Relaxed structures from a DFT study of these cases:
- W on Ga's site with added H near the interface of amorphous SiO2 on amorphous InGaZnO4
- W on Ga's site near the interface of amorphous SiO2 on amorphous InGaZnO4

They can include metastable forms and reference structures, such as a clean host or a free molecule. Learned potentials proposed many of the starting structures, and made any amorphous part.

A periodic cell (Ga19HIn20O150Si35WZn20), relaxed in r2SCAN:
246
Lattice="11 0 0 0 11 0 0 0 26.3236" pbc="T T T"
O 6.846 4.566 -0.001
O 4.736 10.314 0.02
O 7.612 9.982 0.15
Si 9.304 10.073 0.104
O 9.77 0.545 0.421
O 6.706 1.903 0.388
Zn 8.828 2.132 0.549
Zn 0.444 5.804 0.517
O 1.526 7.497 0.491
O 4.617 3.754 0.571
Ga 6.262 0.162 0.708
O 2.136 2.49 0.703
O 2.098 10.422 0.789
In 5.367 5.82 0.953
O 9.551 6.034 0.99
O 6.599 7.503 1.15
O 9.969 9.036 1.191
Zn 3.01 3.859 1.937
In 8.584 7.561 1.894
Ga 0.911 8.736 1.883
O 9.051 3.256 2.106
O 1.079 4.732 2.114
In 1.913 0.996 2.183
O 6.046 10.781 2.474
O 4.245 5.417 2.695
Zn 4.616 9.353 2.69
Ga 10.699 3.613 2.783
O 2.688 8.446 2.833
O 5.993 2.872 3.148
O 10.981 7.489 3.104
O 0.738 10.265 3.112
O 0.462 2.038 3.305
O 3.515 10.912 3.335
O 3.154 2.53 3.428
Zn 7.848 2.474 3.356
Zn 0.882 5.901 3.743
O 8.12 8.515 3.698
Ga 5.522 4.53 3.783
Zn 3.633 6.997 3.783
Zn 7.415 10.288 3.823
O 6.984 5.665 3.872
In 5.045 1.208 3.979
O 8.554 0.844 4.156
Ga 2.236 9.831 4.15
O 5.103 8.226 4.284
O 10.397 4.565 4.426
In 10.632 0.593 4.582
In 9.922 8.143 4.769
Zn 6.805 7.395 4.892
O 2.33 6.185 5.007
Ga 2.573 2.188 5.154
In 8.414 4.913 5.244
O 6.206 10.915 5.275
O 1.746 0.552 5.393
O 4.741 4.633 5.46
O 7.261 3.183 5.574
O 2.603 8.991 5.722
O 10.563 9.816 5.7
O 4.282 1.899 5.918
O 8.629 6.897 5.888
Zn 5.069 9.342 5.948
Zn 10.899 3.606 6.139
O 10.08 1.855 6.247
In 7.877 1.254 6.278
O 1.857 3.51 6.286
Ga 3.12 4.95 6.307
O 0.062 7.029 6.332
Ga 1.87 7.52 6.543
Ga 5.624 3.503 6.71
O 6.281 7.969 6.923
O 9.539 4.725 7.236
In 2.066 10.498 7.253
O 2.753 6.251 7.534
Zn 10.07 10.013 7.542
O 8.193 10.591 7.499
O 6.174 1.844 7.642
O 4.288 10.155 7.557
Ga 4.556 0.98 7.667
O 6.565 4.848 7.712
W 9.914 6.537 7.76
O 3.993 3.895 7.897
Ga 7.526 8.931 7.854
Zn 10.4 1.701 8.231
H 8.25 6.38 8.186
O 9.326 8.281 8.246
O 1.621 8.616 8.214
O 2.813 1.26 8.283
O 0.385 0.05 8.431
Zn 5.865 6.623 8.406
O 8.535 2.231 8.489
Ga 2.398 3.036 8.489
Ga 7.93 3.994 8.646
O 0.572 3.233 8.851
O 0.147 6.262 9.001
Ga 6.901 1.442 9.448
O 4.434 7.611 9.437
In 2.37 6.98 9.457
O 6.894 9.074 9.581
O 5.125 0.679 9.718
In 4.799 9.592 9.724
Zn 4.885 4.118 9.767
Zn 0.976 9.657 9.923
O 6.653 3.277 9.977
O 8.985 4.836 9.966
O 3.188 3.052 10.274
Ga 10.618 3.947 10.267
O 6.35 6.123 10.433
O 3.574 5.583 10.595
O 2.88 10.096 10.739
O 10.34 10.291 10.774
In 3.223 1.115 10.914
In 8.398 9.603 10.886
O 7.768 0.726 10.955
O 1.409 8.011 11.076
Ga 7.968 5.83 11.235
O 9.854 2.561 11.273
Ga 4.857 6.751 11.329
O 0.632 4.927 11.441
Zn 2.541 4.296 11.569
O 8.996 7.299 11.641
Ga 10.581 0.896 11.669
In 7.798 2.749 11.836
O 1.306 1.473 11.908
O 4.804 8.514 12.033
In 0.102 6.938 12.25
O 5.741 2.515 12.376
O 7.599 4.697 12.636
In 2.725 8.963 12.694
O 7.582 9.442 12.796
O 3.649 1.039 13.021
O 4.59 5.78 13.118
O 9.939 0.088 13.291
Zn 0.455 4.118 13.272
O 2.203 6.995 13.428
Zn 7.912 0.249 13.493
Si 5.125 1.53 13.543
O 2.421 4.342 13.508
Ga 5.766 9.215 13.536
Zn 8.504 7.887 13.555
O 10.407 8.424 13.631
O 5.964 0.132 13.672
O 10.303 5.609 13.701
O 1.344 10.219 13.822
O 8.25 2.117 13.926
In 5.93 4.22 13.919
Si 3.141 5.769 13.939
In 1.785 1.374 13.988
O 10.915 2.559 14.14
Si 10.763 9.915 14.098
O 6.635 7.783 14.433
O 4.065 9.248 14.507
O 5.103 2.514 14.798
Si 9.478 2.544 14.914
Si 9.752 5.503 15.215
O 8.641 6.68 15.426
O 9.133 4.036 15.458
O 3.434 5.765 15.531
O 6.365 5.304 15.552
Si 6.983 6.747 15.647
O 10.259 10.056 15.636
O 2.133 1.938 15.873
Si 4.042 9.688 16.089
O 9.648 1.56 16.183
O 0.025 5.703 16.167
O 5.338 10.624 16.293
O 2.715 10.488 16.536
O 7.847 10.755 16.544
Si 9.439 0.026 16.642
O 4.372 3.774 17.038
Si 3.586 5.163 17.035
Si 2.466 1.004 17.122
O 6.651 7.402 17.081
O 4.223 8.445 17.089
Si 6.463 0.215 17.269
O 6.295 1.82 17.387
O 2.086 4.974 17.641
Si 0.568 5.525 17.664
Si 4.944 2.565 17.918
Si 5.257 7.511 17.906
O 3.773 1.447 17.983
O 4.452 6.122 18.021
O 9.952 10.762 18.141
O 1.252 1.004 18.186
O 0.534 7.012 18.306
O 10.579 4.541 18.49
O 6.378 10.591 18.761
Si 10.919 0.723 19.022
O 10.046 2.063 19.277
O 5.715 8.112 19.346
O 5.329 3.126 19.396
O 2.565 8.113 19.634
Si 10.319 3.571 19.758
Si 1.116 7.393 19.751
Si 5.823 9.636 19.93
O 0.301 0.037 20.422
O 3.099 4.038 20.41
O 4.296 9.972 20.376
O 0.123 8.408 20.521
O 1.291 6.029 20.589
O 0.638 3.505 20.679
Si 4.679 3.868 20.658
O 9.084 4.116 20.674
O 5.25 5.373 20.873
Si 3.293 8.826 20.904
Si 1.75 4.573 21.091
Si 0.576 9.744 21.336
O 6.705 9.803 21.264
O 4.017 7.655 21.772
O 2.136 9.574 21.75
O 4.923 3.012 22.007
Si 4.997 6.408 22.09
Si 8.788 3.974 22.26
O 6.457 6.975 22.435
O 7.499 3.046 22.512
O 1.912 4.696 22.685
O 10.765 9.884 22.702
O 8.876 8.057 22.841
Si 6.708 10.377 22.799
O 6.032 0.845 22.881
Si 6.07 2.445 22.991
O 10.126 3.417 22.973
O 8.52 5.421 22.992
Si 7.84 6.89 23.226
O 8.28 10.614 23.154
O 4.361 5.554 23.34
Si 9.4 9.49 23.425
O 6.022 9.366 23.829
Si 2.905 5.051 23.895
O 5.746 2.914 24.511
Si 10.539 3.438 24.545
O 2.33 6.342 24.706
O 0.71 2.353 24.792
O 2.949 3.689 24.785
O 7.572 6.927 24.834
O 2.815 9.083 25.041
O 9.702 9.407 25
O 2.956 0.914 25.088
O 10.871 4.931 25.132
O 9.102 3.167 25.29
Si 2.217 2.358 25.409
In 8.68 5.259 25.649
In 6.15 8.457 25.63
Si 2.73 7.577 25.684
Si 3.135 10.472 25.865
Si 5.922 3.226 26.09
O 4.278 7.276 26.165

A periodic cell (Ga19HIn20O150Si35WZn20, charge +3, net moment 1 μB), relaxed in r2SCAN:
246
Lattice="11 0 0 0 11 0 0 0 26.3236" pbc="T T T"
Si 9.347 10.085 0.103
O 7.655 9.886 0.255
O 4.707 10.182 0.258
O 6.723 1.817 0.377
Zn 0.554 5.685 0.436
O 1.615 7.406 0.541
O 9.755 0.531 0.563
Zn 8.82 2.131 0.581
O 4.674 3.686 0.579
O 2.146 2.446 0.703
Ga 6.305 0.097 0.767
O 2.046 10.348 0.815
In 5.45 5.69 0.892
O 9.649 5.903 0.882
O 10.129 9.019 1.091
O 6.724 7.343 1.338
In 8.905 7.501 1.804
Ga 0.965 8.776 1.813
Zn 2.994 3.82 1.927
O 1.064 4.68 2.149
In 1.84 0.996 2.188
O 9.021 3.201 2.169
Zn 4.44 9.435 2.483
O 6.053 10.733 2.531
O 4.266 5.395 2.652
Ga 10.659 3.595 2.826
O 2.621 8.451 2.829
O 10.866 7.467 3.095
O 0.71 10.272 3.124
O 5.98 2.75 3.158
O 3.452 10.928 3.319
O 0.46 2.046 3.405
Zn 7.845 2.443 3.443
O 3.153 2.535 3.445
Zn 6.532 7.343 3.467
O 8.164 8.468 3.555
Ga 5.446 4.393 3.743
Zn 0.797 5.887 3.729
Zn 3.536 6.963 3.707
O 6.957 5.493 3.757
Zn 7.439 10.239 3.849
In 5.041 1.114 4.012
O 5.013 8.252 4.128
O 8.547 0.794 4.231
Ga 2.195 9.839 4.177
O 10.284 4.573 4.446
In 10.624 0.531 4.62
In 9.809 8.032 4.832
O 2.287 6.135 4.958
Ga 2.56 2.143 5.15
In 8.277 4.963 5.318
O 6.228 10.828 5.308
O 1.746 0.492 5.42
O 4.726 4.567 5.428
O 7.265 3.146 5.565
O 2.626 8.941 5.696
O 10.529 9.711 5.689
O 4.275 1.832 5.911
Zn 5.141 9.246 5.885
Zn 10.866 3.558 6.104
O 8.529 6.877 6.085
O 10.102 1.789 6.28
O 1.85 3.479 6.279
Ga 3.114 4.923 6.274
O 0.059 6.953 6.343
In 7.922 1.227 6.35
H 7.176 7.405 6.541
Ga 1.869 7.475 6.511
Ga 5.607 3.472 6.71
O 6.442 7.901 7.082
O 9.533 4.672 7.188
In 2.118 10.418 7.274
O 2.915 6.295 7.459
O 4.356 10.066 7.527
O 8.282 10.501 7.512
O 6.173 1.818 7.627
O 6.609 4.894 7.619
Zn 10.138 9.845 7.559
Ga 4.578 0.9 7.657
W 9.979 6.424 7.801
O 4.008 3.863 7.872
Ga 7.572 8.966 8.126
O 2.828 1.208 8.249
O 1.543 8.544 8.158
Zn 10.4 1.633 8.283
O 8.517 2.222 8.45
Ga 2.391 2.988 8.43
O 9.264 8.058 8.395
O 0.404 10.971 8.403
Zn 5.726 6.523 8.483
Ga 7.911 3.986 8.618
O 0.575 3.16 8.831
O 0.335 5.971 8.971
In 2.333 6.948 9.418
O 4.392 7.646 9.432
Ga 6.857 1.482 9.466
O 5.098 0.679 9.694
O 8.983 5.107 9.714
Zn 4.841 4.069 9.818
O 6.908 9.175 9.783
O 6.648 3.331 9.933
In 4.793 9.596 9.856
Zn 0.932 9.691 9.977
Ga 10.652 4.143 10.129
O 3.147 3.061 10.227
O 6.323 6.175 10.418
O 3.57 5.577 10.559
O 2.845 10.127 10.742
O 10.313 10.458 10.743
O 7.747 0.806 10.935
In 3.153 1.144 10.906
O 1.386 8.037 11.027
O 9.816 2.727 11.147
In 8.412 9.758 11.12
Ga 7.966 5.903 11.191
O 0.603 4.989 11.45
Ga 4.824 6.752 11.36
Zn 2.489 4.306 11.541
Ga 10.541 1.067 11.675
O 8.968 7.369 11.658
O 1.276 1.603 11.899
In 7.802 2.74 11.887
O 4.796 8.556 12.01
O 5.716 2.559 12.318
In 0.105 6.996 12.268
O 7.608 4.726 12.551
In 2.709 9.01 12.726
O 3.617 1.082 12.974
O 7.619 9.522 13.003
O 4.569 5.793 13.078
O 9.883 0.172 13.252
Zn 0.4 4.178 13.256
O 2.204 7.024 13.385
Si 5.095 1.574 13.491
O 2.387 4.365 13.473
O 5.917 0.173 13.641
Zn 8.513 7.884 13.611
O 10.413 8.518 13.579
Ga 5.748 9.237 13.567
O 10.294 5.694 13.717
O 1.327 10.319 13.746
Zn 7.86 0.266 13.933
In 5.935 4.252 13.899
Si 3.121 5.781 13.918
In 1.782 1.473 13.989
O 8.21 2.178 13.981
Si 10.75 10.015 14.046
O 10.865 2.608 14.096
O 6.542 7.714 14.353
O 4.038 9.27 14.493
O 5.071 2.558 14.741
Si 9.466 2.625 14.941
Si 9.744 5.587 15.235
O 8.607 6.758 15.4
O 9.129 4.117 15.462
O 6.399 5.282 15.542
O 3.435 5.766 15.496
Si 6.934 6.759 15.617
O 10.273 10.154 15.594
O 2.101 2.013 15.873
Si 4.008 9.707 16.089
O 9.661 1.641 16.2
O 0.001 5.79 16.193
O 5.353 10.581 16.279
O 7.848 10.838 16.408
O 2.698 10.554 16.474
Si 9.453 0.095 16.629
O 4.374 3.777 17.004
Si 3.568 5.154 17.01
O 6.575 7.452 17.017
Si 2.436 1.051 17.109
O 4.139 8.464 17.09
Si 6.466 0.21 17.25
O 6.269 1.807 17.367
O 2.066 4.95 17.596
Si 0.567 5.544 17.678
Si 4.931 2.575 17.906
Si 5.199 7.527 17.883
O 3.748 1.469 17.973
O 4.422 6.125 17.99
O 9.899 10.806 18.135
O 1.208 1.02 18.151
O 0.584 7.016 18.341
O 10.572 4.563 18.498
O 6.454 10.555 18.732
Si 10.894 0.749 19.025
O 10.028 2.09 19.3
O 5.698 8.103 19.315
O 5.334 3.149 19.372
O 2.613 8.089 19.673
Si 10.323 3.598 19.773
Si 1.154 7.392 19.789
Si 5.846 9.619 19.908
O 4.326 9.989 20.348
O 0.305 0.049 20.408
O 3.114 4.065 20.407
O 0.16 8.424 20.532
Si 4.694 3.892 20.638
O 0.65 3.515 20.68
O 9.105 4.161 20.715
O 1.301 6.042 20.655
O 5.271 5.395 20.871
Si 3.335 8.846 20.917
Si 1.765 4.573 21.106
O 6.692 9.716 21.277
Si 0.613 9.767 21.326
O 2.175 9.61 21.747
O 4.078 7.696 21.816
O 4.944 3.025 21.985
Si 5.024 6.413 22.099
Si 8.816 3.945 22.287
O 7.515 3.038 22.537
O 6.492 6.941 22.501
O 1.94 4.647 22.71
O 10.799 9.893 22.697
O 6.028 0.815 22.806
Si 6.713 10.349 22.788
Si 6.076 2.409 22.947
O 8.914 8.033 22.899
O 10.149 3.341 22.971
O 8.561 5.376 23.125
O 8.291 10.608 23.093
O 4.392 5.532 23.344
Si 7.874 6.874 23.278
Si 9.422 9.509 23.39
Si 2.963 4.966 23.896
O 6.068 9.411 23.931
O 5.74 2.815 24.491
Si 10.613 3.312 24.522
O 0.778 2.216 24.763
O 3.013 3.59 24.778
O 2.425 6.214 24.813
O 7.608 6.915 24.905
O 9.703 9.496 24.977
O 10.975 4.799 25.103
O 2.884 8.992 25.101
O 3.043 0.824 25.172
O 9.182 3.061 25.296
Si 2.272 2.273 25.402
In 8.748 5.154 25.537
Si 2.819 7.483 25.733
In 6.237 8.394 25.678
Si 3.147 10.379 25.93
Si 5.952 3.133 26.049
O 4.392 7.236 26.228
O 6.909 4.462 26.258

A periodic cell (Ga19HIn20O150Si35WZn20, charge +2), relaxed in r2SCAN:
246
Lattice="11 0 0 0 11 0 0 0 26.3236" pbc="T T T"
O 6.858 4.558 0.019
Si 9.314 10.09 0.117
O 4.723 10.286 0.07
O 7.619 9.961 0.185
O 6.698 1.897 0.414
O 9.757 0.551 0.509
Zn 8.822 2.144 0.543
Zn 0.425 5.816 0.52
O 1.534 7.487 0.507
O 4.625 3.761 0.586
Ga 6.265 0.15 0.708
O 2.145 2.486 0.718
O 2.079 10.397 0.807
In 5.363 5.811 0.924
O 9.521 6.049 0.985
O 6.553 7.518 1.165
O 9.987 9.036 1.191
In 8.548 7.6 1.822
Zn 3.018 3.854 1.93
Ga 0.93 8.756 1.856
O 9.058 3.257 2.119
O 1.076 4.734 2.128
In 1.905 0.996 2.18
O 6.045 10.785 2.484
O 4.268 5.428 2.699
Zn 4.615 9.363 2.674
Ga 10.701 3.616 2.791
O 2.733 8.455 2.83
O 0.038 7.506 3.11
O 0.745 10.266 3.119
O 5.993 2.865 3.168
O 0.478 2.05 3.329
Zn 7.845 2.469 3.334
O 3.511 10.922 3.344
O 3.161 2.536 3.432
Zn 0.899 5.904 3.74
O 8.124 8.519 3.655
Ga 5.518 4.525 3.789
Zn 3.649 7.002 3.789
Zn 7.427 10.294 3.814
O 6.98 5.652 3.895
In 5.042 1.204 3.983
Ga 2.243 9.825 4.144
O 8.551 0.858 4.16
O 5.117 8.24 4.302
O 10.382 4.567 4.431
In 10.633 0.599 4.575
In 9.924 8.14 4.726
Zn 6.82 7.404 4.875
O 2.345 6.181 5.01
Ga 2.567 2.177 5.149
In 8.41 4.915 5.258
O 6.225 10.924 5.272
O 1.737 0.544 5.402
O 4.737 4.628 5.466
O 7.267 3.194 5.576
O 2.558 8.985 5.719
O 10.459 9.836 5.676
O 4.276 1.892 5.913
O 8.621 6.907 5.851
Zn 5.103 9.353 5.957
Zn 10.903 3.61 6.14
O 10.088 1.859 6.242
In 7.889 1.272 6.28
O 1.854 3.507 6.266
Ga 3.116 4.939 6.315
O 0.054 7.055 6.312
Ga 1.863 7.511 6.546
Ga 5.621 3.507 6.716
O 6.306 7.989 6.942
O 9.556 4.75 7.202
In 2.067 10.491 7.257
O 2.706 6.226 7.544
Zn 10.048 10.037 7.532
O 4.28 10.151 7.536
O 8.165 10.624 7.531
O 6.161 1.849 7.622
Ga 4.547 0.974 7.666
O 6.566 4.855 7.706
W 9.916 6.554 7.741
O 3.982 3.891 7.894
Ga 7.527 8.954 7.892
Zn 10.396 1.708 8.235
H 8.247 6.386 8.18
O 9.322 8.296 8.209
O 1.622 8.616 8.214
O 2.8 1.258 8.266
O 0.376 0.048 8.416
O 8.528 2.252 8.442
Zn 5.904 6.636 8.431
Ga 2.394 3.028 8.5
Ga 7.912 3.998 8.667
O 0.571 3.237 8.849
O 0.14 6.288 8.978
Ga 6.892 1.441 9.408
O 4.445 7.614 9.413
In 2.388 6.997 9.46
O 6.907 9.067 9.62
O 5.107 0.668 9.682
Zn 4.883 4.108 9.784
In 4.808 9.584 9.752
Zn 0.953 9.651 9.929
O 6.643 3.266 9.964
O 8.995 4.837 9.95
O 3.188 3.045 10.272
Ga 10.609 3.924 10.288
O 6.353 6.108 10.433
O 3.578 5.584 10.579
O 2.879 10.09 10.726
O 10.326 10.296 10.772
O 7.739 0.714 10.882
In 3.216 1.109 10.922
In 8.377 9.643 10.963
O 1.408 8.007 11.062
O 9.826 2.52 11.234
Ga 7.973 5.8 11.247
O 0.63 4.919 11.436
Ga 4.867 6.73 11.351
Zn 2.537 4.301 11.562
O 8.98 7.284 11.65
Ga 10.579 0.887 11.7
O 1.305 1.468 11.898
In 7.779 2.666 11.858
O 4.813 8.514 12.01
In 0.1 6.935 12.244
O 5.716 2.483 12.349
O 7.6 4.637 12.613
In 2.732 8.965 12.706
O 7.61 9.454 12.876
O 3.639 1.003 13.012
O 4.609 5.767 13.097
O 9.925 0.073 13.303
Zn 0.487 4.148 13.317
O 2.227 6.987 13.394
Si 5.114 1.507 13.53
O 2.442 4.339 13.495
Ga 5.764 9.196 13.547
Zn 8.512 7.856 13.576
O 10.42 8.416 13.618
O 5.956 0.114 13.664
O 10.31 5.619 13.7
Zn 7.91 0.194 13.781
O 1.343 10.217 13.795
In 5.943 4.192 13.928
Si 3.162 5.768 13.931
In 1.784 1.37 13.994
O 8.243 2.099 13.95
O 10.905 2.555 14.086
Si 10.769 9.903 14.099
O 6.599 7.727 14.392
O 4.059 9.233 14.495
O 5.093 2.496 14.778
Si 9.493 2.551 14.91
Si 9.756 5.516 15.219
O 9.148 4.042 15.445
O 8.629 6.686 15.398
O 3.453 5.762 15.516
O 6.383 5.271 15.553
Si 6.966 6.729 15.634
O 10.27 10.048 15.637
O 2.108 1.952 15.87
Si 4.033 9.683 16.084
O 9.697 1.564 16.167
O 0.02 5.728 16.172
O 5.345 10.602 16.271
O 7.849 10.803 16.439
O 2.71 10.503 16.495
Si 9.452 0.036 16.633
O 4.369 3.766 17.025
Si 3.586 5.157 17.03
O 6.63 7.41 17.05
Si 2.447 1.007 17.117
O 4.203 8.446 17.088
Si 6.468 0.211 17.242
O 6.278 1.81 17.377
O 2.081 4.97 17.618
Si 0.569 5.536 17.671
Si 4.931 2.56 17.92
Si 5.247 7.511 17.9
O 3.755 1.445 17.976
O 4.452 6.117 18.01
O 9.904 10.777 18.145
O 1.223 0.978 18.166
O 0.554 7.02 18.314
O 10.575 4.556 18.492
O 6.435 10.559 18.722
Si 10.893 0.731 19.024
O 10.035 2.082 19.271
O 5.725 8.106 19.333
O 5.322 3.125 19.393
O 2.584 8.115 19.637
Si 10.314 3.586 19.762
Si 1.135 7.397 19.761
Si 5.847 9.634 19.908
O 4.32 9.986 20.34
O 0.273 0.046 20.423
O 3.097 4.031 20.414
O 0.143 8.414 20.53
O 1.307 6.034 20.602
O 0.633 3.51 20.679
Si 4.678 3.877 20.656
O 9.089 4.141 20.693
O 5.239 5.387 20.87
Si 3.312 8.852 20.892
Si 1.75 4.571 21.094
Si 0.588 9.758 21.332
O 6.714 9.804 21.255
O 2.156 9.615 21.729
O 4.037 7.69 21.779
O 4.934 3.034 22.014
Si 4.995 6.424 22.086
Si 8.799 3.986 22.276
O 6.463 6.971 22.449
O 7.51 3.062 22.536
O 1.909 4.676 22.694
O 10.787 9.883 22.709
Si 6.716 10.389 22.785
O 6.04 0.856 22.873
O 8.885 8.063 22.879
Si 6.077 2.454 22.989
O 10.139 3.427 22.986
O 8.529 5.424 23.053
O 8.288 10.623 23.148
Si 7.84 6.901 23.243
O 4.353 5.572 23.343
Si 9.415 9.509 23.424
O 6.024 9.393 23.835
Si 2.907 5.042 23.891
O 5.751 2.906 24.523
Si 10.546 3.431 24.554
O 2.318 6.319 24.724
O 0.711 2.345 24.819
O 2.958 3.683 24.798
O 7.556 6.941 24.858
O 9.717 9.461 25.008
O 2.961 0.902 25.125
O 2.812 9.071 25.054
O 10.868 4.921 25.163
O 9.101 3.161 25.293
Si 2.224 2.354 25.416
In 8.68 5.258 25.616
In 6.132 8.456 25.609
Si 2.725 7.56 25.681
Si 3.127 10.453 25.88
Si 5.928 3.221 26.093
O 4.277 7.266 26.161

A periodic cell (Ga19HIn20O150Si35WZn20, charge +2, net moment 2 μB), relaxed in r2SCAN:
246
Lattice="11 0 0 0 11 0 0 0 26.3236" pbc="T T T"
Si 9.35 10.08 0.093
O 7.659 9.901 0.243
O 4.712 10.197 0.235
O 6.729 1.819 0.366
Zn 0.557 5.686 0.438
O 9.775 0.535 0.507
O 1.611 7.41 0.53
Zn 8.824 2.124 0.579
O 4.669 3.677 0.572
O 2.137 2.448 0.7
Ga 6.303 0.102 0.77
O 2.051 10.354 0.812
In 5.441 5.692 0.905
O 9.657 5.904 0.884
O 10.126 9.024 1.092
O 6.725 7.351 1.323
In 8.911 7.497 1.819
Ga 0.962 8.773 1.821
Zn 2.984 3.822 1.933
O 1.062 4.681 2.143
In 1.848 0.996 2.195
O 9.019 3.2 2.159
Zn 4.448 9.423 2.5
O 6.053 10.729 2.53
O 4.243 5.382 2.651
Ga 10.656 3.593 2.822
O 2.615 8.447 2.83
O 10.87 7.47 3.094
O 0.712 10.273 3.124
O 5.976 2.746 3.152
O 3.455 10.921 3.322
O 0.452 2.042 3.398
Zn 7.843 2.443 3.441
O 3.147 2.529 3.444
Zn 6.532 7.346 3.462
O 8.162 8.468 3.566
Ga 5.44 4.389 3.738
O 6.951 5.49 3.737
Zn 0.798 5.887 3.728
Zn 3.535 6.957 3.707
Zn 7.436 10.236 3.858
In 5.044 1.111 4.017
O 5.009 8.244 4.133
O 8.547 0.792 4.226
Ga 2.195 9.836 4.181
O 10.292 4.573 4.441
In 10.622 0.528 4.622
In 9.809 8.031 4.841
O 2.283 6.137 4.963
Ga 2.559 2.146 5.153
In 8.279 4.964 5.297
O 6.225 10.825 5.318
O 1.746 0.495 5.422
O 4.724 4.565 5.426
O 7.262 3.144 5.569
O 2.639 8.944 5.704
O 10.556 9.704 5.695
O 4.273 1.831 5.917
Zn 5.131 9.239 5.888
Zn 10.864 3.556 6.098
O 8.531 6.872 6.097
In 7.916 1.221 6.348
O 10.098 1.79 6.281
O 1.85 3.48 6.29
Ga 3.115 4.927 6.274
O 0.062 6.947 6.351
H 7.162 7.39 6.535
Ga 1.871 7.476 6.511
Ga 5.611 3.473 6.708
O 6.429 7.889 7.073
O 9.525 4.662 7.196
In 2.116 10.421 7.274
O 2.929 6.302 7.461
O 4.36 10.067 7.546
O 8.291 10.496 7.513
O 6.176 1.817 7.638
O 6.601 4.893 7.629
Zn 10.144 9.838 7.561
Ga 4.58 0.903 7.657
W 9.97 6.418 7.801
O 4.011 3.864 7.876
Ga 7.568 8.957 8.104
O 1.54 8.543 8.166
O 2.833 1.207 8.265
Zn 10.401 1.633 8.277
Ga 2.392 2.989 8.427
O 9.257 8.048 8.41
O 0.405 10.973 8.407
O 8.519 2.216 8.465
Zn 5.708 6.52 8.476
Ga 7.916 3.984 8.607
O 0.577 3.153 8.837
O 0.333 5.951 8.978
In 2.325 6.937 9.418
O 4.384 7.644 9.447
Ga 6.866 1.479 9.477
O 5.106 0.686 9.715
O 8.976 5.113 9.714
Zn 4.844 4.073 9.805
O 6.899 9.175 9.762
In 4.786 9.602 9.836
O 6.656 3.333 9.941
Zn 0.944 9.688 9.969
Ga 10.664 4.172 10.108
O 3.15 3.065 10.23
O 6.321 6.184 10.419
O 3.569 5.576 10.568
O 10.324 10.452 10.748
O 2.845 10.13 10.75
In 3.16 1.147 10.901
O 7.767 0.81 10.957
O 1.389 8.037 11.036
In 8.422 9.734 11.073
O 9.833 2.752 11.16
Ga 7.964 5.918 11.181
Ga 4.818 6.763 11.352
Zn 2.493 4.303 11.546
O 0.608 4.997 11.452
Ga 10.542 1.073 11.653
O 8.976 7.377 11.655
O 1.277 1.604 11.904
In 7.812 2.777 11.866
O 4.793 8.56 12.021
O 5.732 2.57 12.33
In 0.107 6.997 12.274
O 7.61 4.753 12.557
In 2.708 9.009 12.719
O 3.625 1.097 12.977
O 7.608 9.521 12.956
O 4.563 5.802 13.088
O 9.897 0.183 13.249
Zn 0.382 4.161 13.229
O 2.196 7.029 13.403
Si 5.101 1.587 13.499
O 2.379 4.366 13.479
Zn 8.509 7.9 13.603
O 10.408 8.523 13.586
Ga 5.749 9.25 13.562
O 5.923 0.184 13.654
O 10.291 5.688 13.716
Zn 7.878 0.294 13.784
O 1.331 10.318 13.761
In 5.934 4.265 13.89
Si 3.113 5.782 13.922
In 1.784 1.475 13.985
O 8.218 2.194 13.965
Si 10.751 10.02 14.049
O 10.875 2.614 14.128
O 6.562 7.748 14.377
O 4.04 9.281 14.498
O 5.075 2.572 14.748
Si 9.462 2.624 14.946
Si 9.744 5.581 15.233
O 8.615 6.757 15.409
O 9.122 4.116 15.472
O 6.392 5.3 15.537
O 3.428 5.765 15.504
Si 6.944 6.769 15.624
O 10.265 10.158 15.593
O 2.12 2.003 15.871
Si 4.011 9.708 16.092
O 9.633 1.635 16.206
O 0.005 5.779 16.19
O 5.347 10.59 16.296
O 2.698 10.542 16.5
O 7.847 10.806 16.472
Si 9.443 0.087 16.636
O 4.377 3.779 17.011
Si 3.569 5.155 17.012
O 6.587 7.444 17.036
Si 2.447 1.049 17.113
O 4.148 8.456 17.085
Si 6.464 0.208 17.268
O 6.279 1.81 17.372
O 2.069 4.949 17.605
Si 0.567 5.536 17.675
Si 4.939 2.576 17.906
Si 5.203 7.524 17.887
O 3.759 1.467 17.977
O 4.423 6.124 17.997
O 9.929 10.797 18.133
O 1.223 1.042 18.16
O 0.575 7.01 18.338
O 10.574 4.553 18.495
O 6.424 10.573 18.759
Si 10.909 0.747 19.025
O 10.031 2.079 19.305
O 5.69 8.105 19.321
O 5.339 3.148 19.373
O 2.603 8.084 19.674
Si 10.324 3.589 19.771
Si 1.144 7.386 19.786
Si 5.831 9.619 19.922
O 0.325 0.044 20.406
O 3.116 4.067 20.403
O 4.311 9.98 20.368
O 0.15 8.419 20.527
Si 4.696 3.886 20.639
O 1.291 6.035 20.649
O 0.654 3.508 20.676
O 9.104 4.152 20.707
O 5.277 5.387 20.873
Si 3.325 8.829 20.926
Si 1.766 4.57 21.103
O 6.685 9.712 21.285
Si 0.607 9.758 21.327
O 4.067 7.675 21.815
O 2.163 9.586 21.76
O 4.939 3.011 21.981
Si 5.024 6.402 22.104
Si 8.811 3.941 22.281
O 7.511 3.029 22.522
O 6.489 6.94 22.496
O 1.942 4.647 22.704
O 10.785 9.893 22.69
O 6.024 0.808 22.813
Si 6.707 10.342 22.798
Si 6.074 2.405 22.948
O 8.909 8.028 22.876
O 10.146 3.338 22.964
O 8.555 5.373 23.103
O 8.287 10.603 23.099
O 4.394 5.518 23.343
Si 7.873 6.869 23.271
Si 9.414 9.498 23.389
Si 2.957 4.971 23.897
O 6.068 9.395 23.931
O 5.74 2.82 24.486
Si 10.608 3.319 24.518
O 0.774 2.223 24.753
O 3.004 3.597 24.777
O 2.419 6.232 24.788
O 7.617 6.912 24.895
O 9.698 9.463 24.973
O 10.974 4.806 25.092
O 2.881 9.001 25.094
O 3.035 0.83 25.161
O 9.178 3.067 25.29
Si 2.264 2.277 25.403
In 8.744 5.158 25.552
Si 2.815 7.491 25.727
In 6.24 8.393 25.693
Si 3.148 10.387 25.927
Si 5.95 3.135 26.048
O 4.383 7.232 26.217
O 6.901 4.468 26.25
